Relaxed structures from a DFT study of these cases:
- (cyclopentadienyl)tris(dimethylamido)hafnium adsorbed on a full inhibitor layer of isopropanol (bound by iPrOH → C3H7O* + ½ H2; 4.0 per nm²) on bare W(110)
- the reaction HfCp(NMe2)3 → C11H22HfN3* + H* (by C-H scission; HfCp(NMe2)3 = (cyclopentadienyl)tris(dimethylamido)hafnium) at a full inhibitor layer of isopropanol (bound by iPrOH → C3H7O* + ½ H2; 4.0 per nm²) on bare W(110)
- the reaction [C3H7O]* + HfCp(NMe2)3 → NMe2* + [C3H7O]Hf(C5H5)(NMe2)2 (HfCp(NMe2)3 = (cyclopentadienyl)tris(dimethylamido)hafnium) at a full inhibitor layer of isopropanol (bound by iPrOH → C3H7O* + ½ H2; 4.0 per nm²) on bare W(110)
- the reaction HfCp(NMe2)3 → Hf(C5H5)(NMe2)2* + NMe2* (HfCp(NMe2)3 = (cyclopentadienyl)tris(dimethylamido)hafnium) at a full inhibitor layer of isopropanol (bound by iPrOH → C3H7O* + ½ H2; 4.0 per nm²) on bare W(110)
- (cyclopentadienyl)tris(dimethylamido)hafnium adsorbed on a full inhibitor layer of isopropanol (bound by iPrOH → C3H7O* + ½ H2; 4.0 per nm²), less one molecule per cell, on bare W(110)
- the reaction [C3H7O]* + HfCp(NMe2)3 → NMe2* + [C3H7O]Hf(C5H5)(NMe2)2 (HfCp(NMe2)3 = (cyclopentadienyl)tris(dimethylamido)hafnium) at a full inhibitor layer of isopropanol (bound by iPrOH → C3H7O* + ½ H2; 4.0 per nm²), less one molecule per cell, on bare W(110)
- the reaction HfCp(NMe2)3 → C11H22HfN3* + H* (by C-H scission; HfCp(NMe2)3 = (cyclopentadienyl)tris(dimethylamido)hafnium) at a full inhibitor layer of isopropanol (bound by iPrOH → C3H7O* + ½ H2; 4.0 per nm²), less one molecule per cell, on bare W(110)
- the reaction HfCp(NMe2)3 → Hf(C5H5)(NMe2)2* + NMe2* (HfCp(NMe2)3 = (cyclopentadienyl)tris(dimethylamido)hafnium) at a full inhibitor layer of isopropanol (bound by iPrOH → C3H7O* + ½ H2; 4.0 per nm²), less one molecule per cell, on bare W(110)

They can include metastable forms and reference structures, such as a clean host or a free molecule. Learned potentials proposed many of the starting structures, and made any amorphous part.

A slab (C15H35O5W84), relaxed in r2SCAN+rVV10 with the first 42 atoms held:
139
Lattice="12.9382 0 0 -5.9863 11.47 0 0 0 25" pbc="T T F"
W 3.862 0.273 6
W 11.586 0.819 6
W 6.373 1.365 6
W 1.159 1.912 6
W 8.883 2.458 6
W 3.669 3.004 6
W -1.545 3.55 6
W 6.179 4.096 6
W 0.965 4.643 6
W 8.69 5.189 6
W 3.476 5.735 6
W -1.738 6.281 6
W 5.986 6.827 6
W 0.772 7.374 6
W 8.497 7.92 6
W 3.283 8.466 6
W -1.931 9.012 6
W 5.793 9.558 6
W 0.579 10.104 6
W -4.635 10.651 6
W 3.09 11.197 6
W 0 0 8.235
W 7.724 0.546 8.235
W 2.51 1.092 8.235
W 10.235 1.639 8.235
W 5.021 2.185 8.235
W -0.193 2.731 8.235
W 7.531 3.277 8.235
W 2.317 3.823 8.235
W 10.042 4.37 8.235
W 4.828 4.916 8.235
W -0.386 5.462 8.235
W 7.338 6.008 8.235
W 2.124 6.554 8.235
W -3.09 7.101 8.235
W 4.635 7.647 8.235
W -0.579 8.193 8.235
W 7.145 8.739 8.235
W 1.931 9.285 8.235
W -3.283 9.832 8.235
W 4.441 10.378 8.235
W -0.772 10.924 8.235
W 3.854 0.264 10.46
W 11.582 0.817 10.466
W 6.377 1.373 10.476
W 1.152 1.893 10.47
W 8.886 2.466 10.473
W 3.669 3.013 10.466
W -1.545 3.545 10.488
W 6.175 4.096 10.487
W 0.963 4.637 10.466
W 8.689 5.175 10.464
W 3.478 5.752 10.481
W -1.736 6.266 10.466
W 5.985 6.829 10.461
W 0.778 7.387 10.469
W 8.507 7.923 10.484
W 3.28 8.472 10.488
W -1.933 9.004 10.475
W 5.793 9.557 10.476
W 0.576 10.118 10.456
W -4.635 10.638 10.518
W 3.082 11.191 10.474
W 7.751 0.495 12.627
W 2.541 1.145 12.625
W 10.198 1.593 12.628
W 4.976 2.099 12.626
W 2.307 3.831 12.599
W -0.355 5.545 12.626
W 7.33 5.981 12.603
W 2.084 6.485 12.65
W -3.135 7.108 12.642
W -0.592 8.2 12.607
W 4.516 10.429 12.624
W -0.751 10.913 12.625
W -0.016 0.033 12.703
W -0.249 2.741 12.66
W 7.566 3.284 12.697
W 9.983 4.371 12.689
W 4.859 4.906 12.682
W 4.677 7.628 12.689
W 7.081 8.662 12.663
W 1.946 9.28 12.683
W -3.226 9.891 12.739
O 5.777 3.368 14.093
O -1.166 4.237 14.075
O 2.927 7.849 14.061
O -4.101 8.503 14.084
O -4.341 11.423 14.155
H 1.657 1.641 15.295
C 1.651 0.564 15.5
C 5.698 3.038 15.522
H 3.553 3.223 15.548
C -1.1 4.53 15.511
H 8.118 6.358 15.491
C 2.985 7.794 15.527
C -4.114 8.377 15.54
H 3.789 0.374 15.606
H 12.439 0.547 15.644
H 5.686 1.941 15.555
H 1.031 4.221 15.555
H -1.032 5.622 15.571
H 6.821 7.562 15.574
H 4.666 9.147 15.572
H 7.832 3.138 15.719
H 9.697 4.525 15.679
H 1.112 6.741 15.653
H 3.584 6.9 15.736
H -2.41 7.089 15.678
H -1.999 8.807 15.666
H 0.971 8.498 15.823
H 3.092 9.927 15.802
C 7.824 7.317 15.933
H -4.444 9.35 15.898
H 10.457 2.966 16.035
H 4.423 4.693 16.02
C -2.72 8.074 16.036
C 3.681 9.035 16.036
H 0.06 2.819 16.059
C 4.42 3.602 16.096
C 0.138 3.906 16.103
H 6.983 4.643 16.142
C 1.587 7.629 16.076
C 0.368 0.218 16.226
C 2.918 0.213 16.247
C 6.942 3.553 16.201
C 10.56 4.049 16.153
H 7.214 10.617 16.403
H -3.058 10.651 16.596
H 7.802 7.209 17.02
H 3.002 0.865 17.119
H 4.331 3.321 17.149
H 0.238 4.207 17.149
H -2.708 8.073 17.129
H 3.806 8.968 17.12
H 0.355 0.726 17.194
H 10.557 4.293 17.218
H 1.633 7.53 17.164
H 6.943 3.255 17.253

A slab (C26H58HfN3O5W84), relaxed in r2SCAN+rVV10 with the first 42 atoms held:
177
Lattice="12.9382 0 0 -5.9863 11.47 0 0 0 30" pbc="T T F"
W 3.862 0.273 6
W 11.586 0.819 6
W 6.373 1.365 6
W 1.159 1.912 6
W 8.883 2.458 6
W 3.669 3.004 6
W -1.545 3.55 6
W 6.179 4.096 6
W 0.965 4.643 6
W 8.69 5.189 6
W 3.476 5.735 6
W -1.738 6.281 6
W 5.986 6.827 6
W 0.772 7.374 6
W 8.497 7.92 6
W 3.283 8.466 6
W -1.931 9.012 6
W 5.793 9.558 6
W 0.579 10.104 6
W -4.635 10.651 6
W 3.09 11.197 6
W 0 0 8.235
W 7.724 0.546 8.235
W 2.51 1.092 8.235
W 10.235 1.639 8.235
W 5.021 2.185 8.235
W -0.193 2.731 8.235
W 7.531 3.277 8.235
W 2.317 3.823 8.235
W 10.042 4.37 8.235
W 4.828 4.916 8.235
W -0.386 5.462 8.235
W 7.338 6.008 8.235
W 2.124 6.554 8.235
W -3.09 7.101 8.235
W 4.635 7.647 8.235
W -0.579 8.193 8.235
W 7.145 8.739 8.235
W 1.931 9.285 8.235
W -3.283 9.832 8.235
W 4.441 10.378 8.235
W -0.772 10.924 8.235
W 3.863 0.272 10.448
W 11.58 0.824 10.456
W 6.367 1.373 10.481
W 1.151 1.891 10.474
W 8.865 2.444 10.496
W 3.668 2.997 10.48
W -1.551 3.543 10.485
W 6.173 4.094 10.483
W 0.959 4.628 10.466
W 8.683 5.178 10.459
W 3.472 5.741 10.451
W -1.745 6.262 10.475
W 5.978 6.823 10.458
W 0.769 7.38 10.451
W 8.496 7.917 10.477
W 3.285 8.467 10.487
W -1.934 9.009 10.47
W 5.791 9.563 10.49
W 0.596 10.13 10.488
W -4.642 10.65 10.495
W 3.086 11.185 10.503
W 10.211 1.583 12.619
W 4.956 2.11 12.631
W 2.279 3.788 12.604
W 4.83 4.954 12.647
W -0.372 5.523 12.639
W 7.349 6.005 12.606
W 2.093 6.45 12.602
W -0.552 8.149 12.6
W 7.166 8.678 12.648
W -3.197 9.853 12.612
W -0.777 10.925 12.626
W -0.014 0.027 12.705
W 2.524 1.112 12.669
W -0.268 2.755 12.652
W 7.578 3.312 12.677
W 9.977 4.376 12.69
W -3.127 7.081 12.67
W 4.662 7.595 12.65
W 1.927 9.158 12.674
W 4.526 10.433 12.653
W 7.743 0.54 12.926
H 0.864 10.523 13.636
O 3.706 9.039 14.034
O 5.701 3.5 14.055
O -1.234 4.276 14.104
O -4.054 8.596 14.081
O 1.384 0.274 14.316
H 7.423 1.531 14.649
C 8.009 0.609 15.137
H 1.196 2.091 15.223
H 4.611 7.623 15.224
H 5.367 0.08 15.361
H 3.444 3.332 15.444
C 4.013 8.539 15.385
H 0.104 9.931 15.431
C 1.301 1.038 15.536
H 8.941 1.039 15.512
C 5.598 3.551 15.512
C -1.352 4.633 15.515
H 6.453 5.494 15.516
H -1.846 5.613 15.5
H 2.172 7.432 15.511
C -4.084 8.728 15.533
H 5.701 9.833 15.472
H 4.006 4.994 15.636
H 0.628 5.48 15.603
H -2.111 9.563 15.577
H 12.126 0.682 15.748
H 3.444 1.113 15.683
H 9.729 3.563 15.694
H 7.041 7.587 15.67
H -4.581 9.686 15.707
H 5.831 2.535 15.85
H 7.641 4.215 15.797
C 4.199 3.956 15.927
H 8.522 6.639 15.891
H -2.157 7.823 15.858
C 6.622 4.538 16.019
C 0.037 10.893 15.955
C 8.041 7.597 16.11
C 2.73 8.183 16.078
C -2.673 8.766 16.064
C 4.85 9.56 16.101
N 7.318 0.021 16.21
H 11.155 2.63 16.163
C 10.699 3.62 16.196
H 0.534 3.802 16.16
C 0.013 4.762 16.151
H 2.118 9.079 16.186
C 2.587 0.877 16.319
H 4.266 10.455 16.33
C 0.096 0.64 16.355
H -3.288 11.323 16.682
H -5.787 11.1 16.758
H -0.492 10.694 16.906
H 4.099 3.871 17.012
H 5.223 9.136 17.036
H 6.506 4.694 17.094
H 2.945 7.793 17.076
H 0.085 8.49 17.135
H -2.686 8.934 17.144
H -0.004 1.329 17.197
H 2.584 1.55 17.181
H 10.549 3.905 17.24
H -0.103 5.105 17.183
H 7.953 7.714 17.193
H 4.918 1.681 17.521
H 10.962 1.249 18.116
H 9.399 2.05 18.209
H 7.152 3.001 18.238
C 0.279 8.305 18.191
H 0.832 7.357 18.258
Hf 1.416 11.323 18.284
C 5.492 1.524 18.419
N 9.379 0.016 18.747
C 10.033 1.306 18.695
H -0.69 8.148 18.693
C 6.666 2.219 18.801
N 1.025 9.383 18.803
H 5.243 10.491 18.879
H 3.83 9.504 19.282
C 5.204 0.569 19.418
C 4.256 10.504 19.364
H -1.608 11.342 19.41
H 10.292 1.684 19.699
C 7.098 1.691 20.039
C 1.291 9.062 20.194
H 1.884 8.139 20.277
C 6.194 0.675 20.421
H 4.429 10.723 20.431
H 7.97 2.003 20.592
H 1.862 9.853 20.687
H 0.362 8.909 20.767
H 6.252 0.079 21.318

A slab (C15H35O5W84), relaxed in r2SCAN+rVV10 with the first 42 atoms held:
139
Lattice="12.9382 0 0 -5.9863 11.47 0 0 0 25" pbc="T T F"
W 3.862 0.273 6
W 11.586 0.819 6
W 6.373 1.365 6
W 1.159 1.912 6
W 8.883 2.458 6
W 3.669 3.004 6
W -1.545 3.55 6
W 6.179 4.096 6
W 0.965 4.643 6
W 8.69 5.189 6
W 3.476 5.735 6
W -1.738 6.281 6
W 5.986 6.827 6
W 0.772 7.374 6
W 8.497 7.92 6
W 3.283 8.466 6
W -1.931 9.012 6
W 5.793 9.558 6
W 0.579 10.104 6
W -4.635 10.651 6
W 3.09 11.197 6
W 0 0 8.235
W 7.724 0.546 8.235
W 2.51 1.092 8.235
W 10.235 1.639 8.235
W 5.021 2.185 8.235
W -0.193 2.731 8.235
W 7.531 3.277 8.235
W 2.317 3.823 8.235
W 10.042 4.37 8.235
W 4.828 4.916 8.235
W -0.386 5.462 8.235
W 7.338 6.008 8.235
W 2.124 6.554 8.235
W -3.09 7.101 8.235
W 4.635 7.647 8.235
W -0.579 8.193 8.235
W 7.145 8.739 8.235
W 1.931 9.285 8.235
W -3.283 9.832 8.235
W 4.441 10.378 8.235
W -0.772 10.924 8.235
W 3.861 0.278 10.451
W 11.578 0.819 10.46
W 6.375 1.37 10.482
W 1.151 1.893 10.481
W 8.885 2.464 10.466
W 3.667 2.999 10.485
W -1.545 3.546 10.486
W 6.174 4.092 10.488
W 0.963 4.634 10.472
W 8.685 5.176 10.459
W 3.478 5.744 10.469
W -1.741 6.264 10.474
W 5.977 6.821 10.465
W 0.773 7.386 10.463
W 8.495 7.916 10.477
W 3.286 8.467 10.49
W -1.936 9.006 10.476
W 5.789 9.56 10.492
W 0.574 10.106 10.45
W -4.64 10.651 10.501
W 3.086 11.184 10.48
W 7.721 0.527 12.609
W 10.175 1.577 12.618
W -0.276 2.752 12.649
W 2.289 3.795 12.615
W -0.371 5.533 12.64
W 7.341 6.004 12.597
W 2.097 6.462 12.618
W -0.529 8.182 12.613
W -3.188 9.859 12.613
W -0.748 10.918 12.616
W 12.911 0.012 12.709
W 2.514 1.121 12.693
W 4.962 2.1 12.652
W 7.549 3.298 12.69
W 9.972 4.369 12.68
W 4.832 4.952 12.691
W -3.119 7.081 12.658
W 4.658 7.595 12.692
W 7.158 8.684 12.656
W 1.931 9.243 12.676
W 4.501 10.43 12.664
O 5.769 3.431 14.075
O -1.218 4.254 14.085
O -4.006 8.563 14.067
O 3.626 9.074 14.058
O 1.348 0.269 14.315
H 0.826 2.001 15.259
C 5.671 3.211 15.528
C -1.338 4.522 15.521
C -3.986 8.598 15.529
C 3.494 8.993 15.52
C 1.131 0.983 15.551
H 5.366 2.164 15.637
H 3.659 3.987 15.599
H -1.936 5.441 15.569
H 0.519 5.612 15.626
H 7.304 7.205 15.58
H 5.025 7.493 15.649
H -2.096 9.645 15.612
H 2.154 10.683 15.622
H 12.065 0.214 15.722
H 3.21 1.497 15.69
H 7.753 2.718 15.671
H 9.865 3.268 15.683
H -1.963 7.889 15.729
H 2.692 8.26 15.672
H 8.89 6.468 15.834
H -4.574 9.484 15.781
H 5.608 9.152 15.878
H 3.861 11.088 15.857
H 11.391 2.442 16.014
H 0.665 3.9 16.043
H 7.389 4.429 15.972
H 4.92 5.177 15.958
C -2.568 8.751 16.027
C 7.039 3.406 16.133
C 4.622 4.134 16.097
C 0.022 4.778 16.128
C 8.279 7.348 16.052
C 4.786 8.465 16.093
C 3.092 10.341 16.07
C 10.845 3.377 16.151
C 0.018 0.333 16.345
C 2.433 1.055 16.319
H 2.761 0.057 16.62
H 7.268 10.821 16.719
H 8.141 7.426 17.134
H -2.572 8.821 17.118
H -0.236 0.952 17.208
H 2.31 1.669 17.215
H 7.006 3.205 17.206
H 10.711 3.556 17.221
H 4.5 3.942 17.166
H -0.1 5.023 17.186
H 4.693 8.346 17.175
H 2.961 10.266 17.151

A slab (C15H35O5W84), relaxed in r2SCAN+rVV10 with the first 42 atoms held:
139
Lattice="12.9382 0 0 -5.9863 11.47 0 0 0 25" pbc="T T F"
W 3.862 0.273 6
W 11.586 0.819 6
W 6.373 1.365 6
W 1.159 1.912 6
W 8.883 2.458 6
W 3.669 3.004 6
W -1.545 3.55 6
W 6.179 4.096 6
W 0.965 4.643 6
W 8.69 5.189 6
W 3.476 5.735 6
W -1.738 6.281 6
W 5.986 6.827 6
W 0.772 7.374 6
W 8.497 7.92 6
W 3.283 8.466 6
W -1.931 9.012 6
W 5.793 9.558 6
W 0.579 10.104 6
W -4.635 10.651 6
W 3.09 11.197 6
W 0 0 8.235
W 7.724 0.546 8.235
W 2.51 1.092 8.235
W 10.235 1.639 8.235
W 5.021 2.185 8.235
W -0.193 2.731 8.235
W 7.531 3.277 8.235
W 2.317 3.823 8.235
W 10.042 4.37 8.235
W 4.828 4.916 8.235
W -0.386 5.462 8.235
W 7.338 6.008 8.235
W 2.124 6.554 8.235
W -3.09 7.101 8.235
W 4.635 7.647 8.235
W -0.579 8.193 8.235
W 7.145 8.739 8.235
W 1.931 9.285 8.235
W -3.283 9.832 8.235
W 4.441 10.378 8.235
W -0.772 10.924 8.235
W 3.852 0.264 10.458
W 11.577 0.805 10.472
W 6.375 1.37 10.478
W 1.146 1.892 10.47
W 8.889 2.466 10.459
W 3.669 3.011 10.468
W -1.541 3.546 10.488
W 6.178 4.096 10.484
W 0.959 4.631 10.476
W 8.686 5.179 10.46
W 3.469 5.741 10.453
W -1.732 6.265 10.478
W 5.977 6.829 10.471
W 0.776 7.386 10.462
W 8.507 7.924 10.486
W 3.282 8.476 10.489
W -1.935 9.004 10.474
W 5.796 9.566 10.486
W 0.572 10.101 10.46
W -4.641 10.641 10.515
W 3.082 11.181 10.488
W 7.704 0.565 12.588
W 2.529 1.142 12.619
W 10.171 1.575 12.611
W 4.963 2.1 12.637
W 2.296 3.819 12.604
W -0.351 5.544 12.639
W 7.368 5.985 12.607
W 2.139 6.526 12.616
W 4.695 7.564 12.603
W -0.557 8.2 12.615
W -0.764 10.917 12.615
W 12.885 0.005 12.702
W -0.26 2.735 12.657
W 7.555 3.296 12.695
W 9.974 4.368 12.682
W 4.84 4.902 12.68
W -3.121 7.108 12.659
W 7.124 8.655 12.665
W 1.933 9.225 12.717
W -3.228 9.884 12.721
W 4.455 10.408 12.725
O 5.762 3.405 14.082
O -1.203 4.211 14.058
O -4.044 8.523 14.107
O -4.357 11.468 14.172
O 3.182 9.793 14.329
H 3.875 8.029 15.141
H 1.669 1.758 15.2
H 3.808 0.451 15.547
C 1.671 0.695 15.476
C 5.553 3.286 15.53
C -1.286 4.382 15.511
C 3.469 9.001 15.494
H 12.47 0.573 15.646
H 6.161 1.214 15.571
H 4.485 3.057 15.63
H 9.737 3.402 15.63
H 0.734 5.127 15.644
H -1.737 5.372 15.638
H 1.466 8.214 15.613
C -4.005 8.491 15.569
H -1.942 9.146 15.644
H 5.277 5.417 15.715
H 8.447 6.411 15.71
H -2.161 7.401 15.711
H 7.031 7.477 15.655
H 5.415 9.86 15.711
H 11.12 2.324 15.863
H 7.458 2.366 15.915
H 0.572 3.391 15.947
H -4.42 9.454 15.872
H 6.926 4.85 16.04
C -2.577 8.354 16.045
C 6.396 2.156 16.072
C 10.733 3.324 16.076
C 0.101 4.364 16.105
C 8.045 7.37 16.051
C 2.95 0.388 16.221
C 5.867 4.617 16.17
C 2.18 8.75 16.247
C 0.417 0.398 16.263
C 4.518 9.713 16.317
H 1.73 9.701 16.544
H 4.151 10.691 16.642
H -5.598 10.838 16.622
H -3.053 10.872 16.683
H 3.08 1.129 17.015
H 0.372 1.059 17.133
H 6.214 2.045 17.143
H 8.003 7.368 17.143
H 2.373 8.153 17.141
H -2.55 8.388 17.137
H 10.65 3.447 17.158
H 0.04 4.553 17.18
H 5.644 4.577 17.238
H 4.777 9.121 17.198

A slab (C26H58HfN3O5W84), relaxed in r2SCAN+rVV10 with the first 42 atoms held:
177
Lattice="12.9382 0 0 -5.9863 11.47 0 0 0 30" pbc="T T F"
W 3.862 0.273 6
W 11.586 0.819 6
W 6.373 1.365 6
W 1.159 1.912 6
W 8.883 2.458 6
W 3.669 3.004 6
W -1.545 3.55 6
W 6.179 4.096 6
W 0.965 4.643 6
W 8.69 5.189 6
W 3.476 5.735 6
W -1.738 6.281 6
W 5.986 6.827 6
W 0.772 7.374 6
W 8.497 7.92 6
W 3.283 8.466 6
W -1.931 9.012 6
W 5.793 9.558 6
W 0.579 10.104 6
W -4.635 10.651 6
W 3.09 11.197 6
W 0 0 8.235
W 7.724 0.546 8.235
W 2.51 1.092 8.235
W 10.235 1.639 8.235
W 5.021 2.185 8.235
W -0.193 2.731 8.235
W 7.531 3.277 8.235
W 2.317 3.823 8.235
W 10.042 4.37 8.235
W 4.828 4.916 8.235
W -0.386 5.462 8.235
W 7.338 6.008 8.235
W 2.124 6.554 8.235
W -3.09 7.101 8.235
W 4.635 7.647 8.235
W -0.579 8.193 8.235
W 7.145 8.739 8.235
W 1.931 9.285 8.235
W -3.283 9.832 8.235
W 4.441 10.378 8.235
W -0.772 10.924 8.235
W 3.853 0.263 10.463
W 11.586 0.81 10.474
W 6.374 1.36 10.487
W 1.157 1.904 10.48
W 8.882 2.454 10.469
W 3.666 3.009 10.474
W -1.541 3.546 10.478
W 6.177 4.087 10.483
W 0.952 4.628 10.478
W 8.677 5.185 10.451
W 3.462 5.717 10.466
W -1.738 6.263 10.471
W 5.977 6.817 10.47
W 0.773 7.381 10.462
W 8.502 7.924 10.488
W 3.28 8.476 10.468
W -1.937 8.997 10.467
W 5.8 9.566 10.476
W 0.576 10.103 10.467
W -4.642 10.637 10.514
W 3.09 11.176 10.477
W 7.682 0.558 12.648
W 2.56 1.126 12.614
W 10.219 1.565 12.597
W 5.019 2.081 12.638
W 9.99 4.345 12.646
W -0.381 5.53 12.631
W 7.275 5.906 12.627
W 2.1 6.568 12.58
W -3.15 7.093 12.64
W 4.666 7.607 12.569
W -0.588 8.196 12.623
W -0.804 10.833 12.612
W -0.202 2.747 12.668
W 7.587 3.314 12.665
W 2.319 3.791 12.719
W 4.763 4.926 12.713
W 7.103 8.644 12.65
W 1.903 9.272 12.71
W 4.447 10.408 12.699
W 6.911 11.468 12.698
W -3.261 9.855 12.753
O 6.777 2.003 14.113
O -1.26 4.192 14.051
O -4.095 8.442 14.117
O -4.303 11.393 14.148
O 3.183 9.856 14.333
N 3.478 4.434 14.484
H 2.475 6.326 14.776
H 4.211 2.508 14.945
H 4.024 8.102 14.983
H 1.726 1.586 15.321
C 3.112 5.592 15.302
C 3.581 9.02 15.424
H 3.889 0.268 15.515
C 1.748 0.502 15.503
H 10.501 2.4 15.534
C 3.91 3.428 15.455
C -1.473 4.327 15.489
H 8.178 6.241 15.545
H 8.728 0.847 15.56
C 6.871 1.943 15.573
H -2.387 4.926 15.584
H -0.152 6.035 15.643
H 6.871 7.436 15.602
H 1.577 8.244 15.642
C -4.079 8.285 15.566
H 5.498 9.933 15.552
H 1.293 11.303 15.556
H 12.556 0.355 15.696
H 6.824 4.099 15.739
H 4.003 6.125 15.658
H -2.338 7.03 15.676
H -1.967 8.752 15.686
H 8.438 3.397 15.804
H 5.848 1.778 15.922
H 0.611 4.461 15.91
C 7.714 0.752 15.959
H -0.743 2.394 16.039
C 7.876 7.207 15.967
C -2.674 8 16.046
H -4.416 9.246 15.95
C 11.263 2.957 16.087
H 3.086 3.169 16.131
C 7.401 3.252 16.116
H 4.741 3.81 16.063
C -0.293 5.046 16.092
C 3.042 0.13 16.192
H 2.528 5.282 16.2
C 4.657 9.726 16.215
C 0.51 0.125 16.282
C 2.388 8.631 16.268
H 7.435 10.536 16.537
H -2.947 10.566 16.533
H 4.286 10.67 16.624
H 2.012 9.49 16.83
H 7.768 0.668 17.048
H 2.69 7.854 16.978
H 5.005 9.098 17.04
H 3.176 0.769 17.069
H 10.951 3.044 17.132
H 7.851 7.121 17.058
H -2.665 7.987 17.14
H 0.477 0.688 17.217
H 7.356 3.242 17.21
H -0.427 5.155 17.174
H 1.461 2.674 17.478
H 5.164 6.916 17.868
H 4.869 5.215 18.212
H -0.582 7.453 18.166
H 3.964 2.97 18.429
H 1.158 7.569 18.367
C 1.733 2.916 18.493
C 4.874 6.212 18.662
C 0.218 7.415 18.918
C 3.055 3.035 19.009
H 3.788 8.646 19.067
Hf 1.989 5.264 19.196
N 3.574 6.544 19.215
H 5.661 6.238 19.43
H -0.24 3.043 19.519
C 0.837 3.069 19.585
H -1.851 5.831 19.603
N 0.233 6.144 19.629
H 0.097 8.27 19.599
C 3.583 7.865 19.812
C -1.01 5.893 20.311
H 2.62 8.087 20.279
C 2.97 3.322 20.387
H 4.353 7.942 20.592
C 1.595 3.36 20.743
H -0.96 4.958 20.867
H -1.246 6.698 21.021
H 3.801 3.501 21.052
H 1.206 3.549 21.733

A slab (C26H58HfN3O5W84), relaxed in r2SCAN+rVV10 with the first 42 atoms held:
177
Lattice="12.9382 0 0 -5.9863 11.47 0 0 0 30" pbc="T T F"
W 3.862 0.273 6
W 11.586 0.819 6
W 6.373 1.365 6
W 1.159 1.912 6
W 8.883 2.458 6
W 3.669 3.004 6
W -1.545 3.55 6
W 6.179 4.096 6
W 0.965 4.643 6
W 8.69 5.189 6
W 3.476 5.735 6
W -1.738 6.281 6
W 5.986 6.827 6
W 0.772 7.374 6
W 8.497 7.92 6
W 3.283 8.466 6
W -1.931 9.012 6
W 5.793 9.558 6
W 0.579 10.104 6
W -4.635 10.651 6
W 3.09 11.197 6
W 0 0 8.235
W 7.724 0.546 8.235
W 2.51 1.092 8.235
W 10.235 1.639 8.235
W 5.021 2.185 8.235
W -0.193 2.731 8.235
W 7.531 3.277 8.235
W 2.317 3.823 8.235
W 10.042 4.37 8.235
W 4.828 4.916 8.235
W -0.386 5.462 8.235
W 7.338 6.008 8.235
W 2.124 6.554 8.235
W -3.09 7.101 8.235
W 4.635 7.647 8.235
W -0.579 8.193 8.235
W 7.145 8.739 8.235
W 1.931 9.285 8.235
W -3.283 9.832 8.235
W 4.441 10.378 8.235
W -0.772 10.924 8.235
W 3.853 0.264 10.464
W 11.585 0.809 10.475
W 6.375 1.36 10.487
W 1.156 1.903 10.48
W 8.882 2.454 10.47
W 3.667 3.009 10.474
W -1.541 3.546 10.479
W 6.177 4.087 10.482
W 0.952 4.627 10.477
W 8.677 5.185 10.451
W 3.462 5.717 10.465
W -1.739 6.263 10.471
W 5.977 6.817 10.47
W 0.773 7.382 10.462
W 8.501 7.924 10.489
W 3.281 8.476 10.468
W -1.937 8.997 10.467
W 5.799 9.566 10.477
W 0.575 10.103 10.468
W -4.642 10.637 10.515
W 3.089 11.175 10.479
W 7.682 0.556 12.65
W 2.558 1.125 12.613
W 10.219 1.562 12.597
W 5.018 2.081 12.638
W 9.991 4.345 12.648
W -0.381 5.53 12.627
W 7.276 5.906 12.627
W 2.102 6.566 12.578
W -3.151 7.093 12.641
W 4.667 7.608 12.569
W -0.589 8.196 12.622
W 7.104 8.644 12.65
W -0.804 10.834 12.613
W -0.201 2.747 12.67
W 7.586 3.314 12.664
W 2.32 3.789 12.716
W 4.766 4.928 12.711
W 1.903 9.271 12.712
W 4.446 10.405 12.703
W 6.911 11.468 12.701
W -3.262 9.857 12.753
O -1.26 4.199 14.049
O 6.784 2.004 14.112
O -4.102 8.446 14.112
O -4.308 11.394 14.15
O 3.185 9.844 14.336
N 3.489 4.428 14.476
H 2.473 6.307 14.78
H 4.243 2.504 14.922
H 4.014 8.086 14.994
H 1.729 1.598 15.308
C 3.105 5.572 15.309
C 3.932 3.418 15.438
C 3.567 9.003 15.433
H 3.888 0.276 15.52
C 1.747 0.517 15.502
C -1.45 4.359 15.491
H 8.757 0.874 15.551
C 6.887 1.945 15.574
H 10.527 2.431 15.582
H -2.365 4.957 15.588
H -0.148 6.079 15.595
H 8.158 6.259 15.552
H 6.849 7.454 15.596
H 1.552 8.241 15.613
C -4.1 8.303 15.564
H 5.49 9.904 15.604
H 1.335 11.311 15.553
H 12.553 0.37 15.706
H 6.825 4.102 15.732
H 3.989 6.109 15.672
H -2.362 7.046 15.708
H -1.988 8.768 15.692
H 8.443 3.411 15.806
H 0.639 4.515 15.826
H 5.867 1.769 15.928
H -4.442 9.268 15.934
C 7.746 0.765 15.954
H 4.759 3.802 16.048
C 7.853 7.227 15.967
H -0.71 2.436 16.062
C 11.297 2.999 16.113
H 3.114 3.138 16.112
C 7.406 3.26 16.114
C -0.261 5.091 16.053
C -2.7 8.023 16.059
C 3.038 0.146 16.196
H 2.522 5.246 16.186
C 4.63 9.707 16.244
C 0.511 0.158 16.293
C 2.356 8.615 16.255
H -2.955 10.585 16.547
H -5.499 10.578 16.582
H 4.255 10.656 16.635
H 1.978 9.475 16.814
H 7.806 0.68 17.043
H 2.629 7.829 16.966
H 3.17 0.794 17.067
H -0.341 5.203 17.139
H 7.822 7.148 17.058
H 4.949 9.082 17.083
H 0.485 0.752 17.21
H 11 3.103 17.16
H 7.356 3.252 17.208
H -2.696 8.028 17.153
H 1.436 3.009 17.405
H 4.957 6.862 17.815
H 4.848 5.117 18.048
H -0.504 7.581 17.961
C 1.673 3.038 18.457
H 3.904 3.031 18.494
C 4.795 6.075 18.566
H 1.102 7.906 18.601
C 0.1 7.581 18.88
C 2.971 2.995 19.037
H -1.872 5.776 18.975
N 3.522 6.227 19.226
H 3.454 8.356 19.221
H 5.63 6.132 19.28
H -0.342 2.981 19.409
C 0.732 2.982 19.524
N 0.122 6.264 19.495
Hf 1.841 5.174 19.617
H -0.328 8.334 19.559
C -1.221 5.864 19.861
C 3.422 7.505 19.918
C 2.831 2.989 20.438
H -1.221 4.905 20.381
H -1.686 6.602 20.529
H 2.477 7.577 20.479
C 1.446 2.991 20.749
H 4.229 7.63 20.651
H 3.637 3.006 21.156
H 1.022 2.957 21.741
